Relaxed point defects in SnF4 (I4/mmm)

Each is one defect in a periodic cell, named by the atoms that it adds and removes. Nearby atoms may have rearranged, and its site needn't be the most stable one. Unless it was free, the lattice is the bulk crystal's, which may come from another functional.

Ta in place of one Sn atom (F64Sn15Ta, charge +1), loosely relaxed in r2SCAN+rVV10:
80
Lattice="0 -8.1243 -7.6706 -8.1243 0 -7.6706 8.1243 0 -7.6706" pbc="T T T"
F -2.024 -8.123 -19.154
F 2.024 -8.123 -19.153
Sn -2.034 -6.09 -19.159
F -0.001 -6.099 -19.154
Sn 2.032 -6.09 -19.159
F -2.039 -6.084 -17.256
F 2.039 -6.084 -17.256
F 0 -8.123 -17.241
F 4.12 -8.123 -17.234
F -0.001 -4.003 -17.235
F -6.177 -8.122 -15.345
Sn -4.029 -8.123 -15.342
F -2.024 -8.123 -15.342
Sn 0.003 -8.122 -15.343
F 2.027 -8.123 -15.342
Sn 4.032 -8.123 -15.343
F 6.179 -8.122 -15.343
F -4.097 -6.1 -15.343
F 0 -6.096 -15.341
F 4.097 -6.1 -15.343
Sn 0 -4.091 -15.343
F -2.023 -4.027 -15.343
F 2.023 -4.025 -15.343
F -0.002 -1.944 -15.348
F -4.122 -8.123 -13.451
F 4.122 -8.123 -13.452
F 0.001 -4 -13.452
F 0.001 -0.003 -13.498
F 0.002 -8.123 -13.444
F -6.128 -6.126 -13.39
F -2.041 -6.084 -13.429
F 2.037 -6.083 -13.429
F 6.125 -6.126 -13.392
F -4.062 -4.062 -13.445
F 4.063 -4.062 -13.444
F -2.001 -1.997 -13.392
F 1.997 -1.998 -13.391
F -4.063 -6.096 -11.507
Sn -2.034 -6.09 -11.526
F -0.001 -6.097 -11.532
Sn 2.032 -6.09 -11.526
F 4.062 -6.096 -11.507
F -6.097 -4.061 -11.507
F -2.029 -4.062 -11.507
F 2.028 -4.062 -11.507
F 6.096 -4.062 -11.508
F -4.063 -2.027 -11.507
Sn -2.034 -2.032 -11.489
F -0.001 -2.024 -11.483
Sn 2.032 -2.032 -11.489
F 4.062 -2.027 -11.507
F -1.997 -6.127 -9.623
F 1.997 -6.127 -9.623
F -4.063 -4.061 -9.571
F -0.002 -4.119 -9.563
F 4.061 -4.061 -9.571
F -6.127 -1.997 -9.624
F -2.039 -2.039 -9.585
F 2.039 -2.039 -9.585
F 6.127 -1.998 -9.624
F -4.12 0.001 -9.563
Ta 0.004 -8.122 -7.673
F 0.003 -6.177 -7.67
Sn -4.062 -4.061 -7.672
F -2.023 -4.096 -7.672
F 2.023 -4.096 -7.672
Sn 4.062 -4.061 -7.673
Sn 0 -4.029 -7.671
F -4.097 -2.022 -7.672
F 0 -2.023 -7.672
F 4.098 -2.022 -7.673
F 0 -4.12 -5.78
F -2.042 -2.038 -5.76
F 2.038 -2.039 -5.759
Sn -2.034 -2.033 -3.856
F -0.001 -2.024 -3.862
Sn 2.033 -2.033 -3.856
F -2.026 0.001 -3.862
F 2.024 0.001 -3.861
F -0.005 0 -1.85
